Relaxed surfaces of Ba5Ta4O14 (Amm2)

Miller indices refer to the conventional cell with roughly a = 5.7 Å, b = 5.7 Å, c = 21.7 Å. A slab's termination, or an adsorbate's site, needn't be the most stable one. Unless it was free, the lattice is the bulk crystal's, which may come from another functional.

A (001) slab (5 Ba, 14 O and 4 Ta atoms), relaxed in RPBE with the first 13 atoms held:
23
Lattice="5.819 0 0 0 5.8219 0 0 0 24.0765" pbc="T T F"
Ba 0 0 6.69
Ba 2.91 2.911 6.704
O 2.91 0 6.796
O 0 2.911 6.786
Ta 2.91 0 8.772
O 1.457 1.456 8.751
O 4.362 1.456 8.751
Ta 0 2.911 8.767
O 1.457 4.366 8.751
O 4.362 4.366 8.751
O 2.91 0 10.826
O 0 2.911 10.796
Ba 0 0 10.865
Ba 2.91 2.911 11.028
O 1.42 1.423 12.904
O 4.399 1.423 12.904
O 1.42 4.398 12.904
O 4.399 4.398 12.904
Ta 2.91 0 13.125
Ta 0 2.911 13.131
O 2.91 0 14.957
O 0 2.911 14.96
Ba 0 0 15.093

A (001) slab with H added as an adsorbate (10 Ba, 1 H, 28 O and 8 Ta atoms), relaxed in RPBE with the first 26 atoms held:
47
Lattice="5.819 5.8219 0 -5.819 5.8219 0 0 0 24.0765" pbc="T T F"
Ba 0 0 6.495
Ba 0 5.822 6.495
O 0 2.911 6.63
O -2.91 5.822 6.632
O 2.91 5.822 6.632
O 0 8.733 6.63
Ta 0 2.911 8.46
Ta -2.91 5.822 8.465
Ta 2.91 5.822 8.465
Ta 0 8.733 8.46
O -1.42 1.424 8.686
O 1.42 1.424 8.686
O -1.42 4.398 8.686
O 1.42 4.398 8.686
O -1.42 7.246 8.686
O 1.42 7.246 8.686
O -1.42 10.22 8.686
O 1.42 10.22 8.686
Ba -2.91 2.911 10.618
Ba 2.91 2.911 10.618
Ba 0 0 10.711
Ba 0 5.822 10.711
O 0 2.911 10.781
O -2.91 5.822 10.751
O 2.91 5.822 10.751
O 0 8.733 10.781
O -1.461 7.281 12.722
O 1.452 1.457 12.82
Ta -0.021 2.892 12.826
O -1.458 4.366 12.821
O 1.456 4.367 12.835
O 4.361 4.371 12.821
Ta -2.906 5.828 12.791
Ta 2.928 5.842 12.823
O 1.457 7.278 12.822
O 4.358 7.281 12.789
Ta -0.005 8.73 12.798
O -4.364 4.367 12.895
O -2.804 5.934 14.744
O -0.004 2.916 14.801
Ba -0.008 5.83 14.822
O 2.904 5.825 14.793
O -0.116 8.623 14.753
Ba -2.907 8.73 14.809
Ba -2.991 2.996 15.044
Ba -5.706 5.713 15.071
H -4.34 4.35 16.792

A (001) slab with H added as an adsorbate (10 Ba, 1 H, 28 O and 8 Ta atoms), relaxed in RPBE with the first 26 atoms held:
47
Lattice="5.819 5.8219 0 -5.819 5.8219 0 0 0 24.0765" pbc="T T F"
Ba 0 0 6.495
Ba 0 5.822 6.495
O 0 2.911 6.63
O -2.91 5.822 6.632
O 2.91 5.822 6.632
O 0 8.733 6.63
Ta 0 2.911 8.46
Ta -2.91 5.822 8.465
Ta 2.91 5.822 8.465
Ta 0 8.733 8.46
O -1.42 1.424 8.686
O 1.42 1.424 8.686
O -1.42 4.398 8.686
O 1.42 4.398 8.686
O -1.42 7.246 8.686
O 1.42 7.246 8.686
O -1.42 10.22 8.686
O 1.42 10.22 8.686
Ba -2.91 2.911 10.618
Ba 2.91 2.911 10.618
Ba 0 0 10.711
Ba 0 5.822 10.711
O 0 2.911 10.781
O -2.91 5.822 10.751
O 2.91 5.822 10.751
O 0 8.733 10.781
Ta -0.013 2.904 12.81
O -1.461 4.359 12.785
O 1.455 4.366 12.824
O 4.345 4.353 12.82
Ta -2.916 5.822 12.794
Ta 2.917 5.822 12.816
O -1.461 7.285 12.785
O 1.455 7.277 12.824
O 4.345 7.291 12.82
Ta -0.013 8.74 12.81
O 1.459 1.46 12.852
O -4.36 4.362 12.852
O -0.028 2.967 14.789
O -2.792 5.822 14.751
Ba -0.011 5.822 14.815
O 2.886 5.822 14.794
O -0.028 8.677 14.789
Ba -2.931 2.949 14.858
Ba -2.931 8.695 14.858
Ba -5.795 5.822 15.056
H -4.957 5.822 17.344
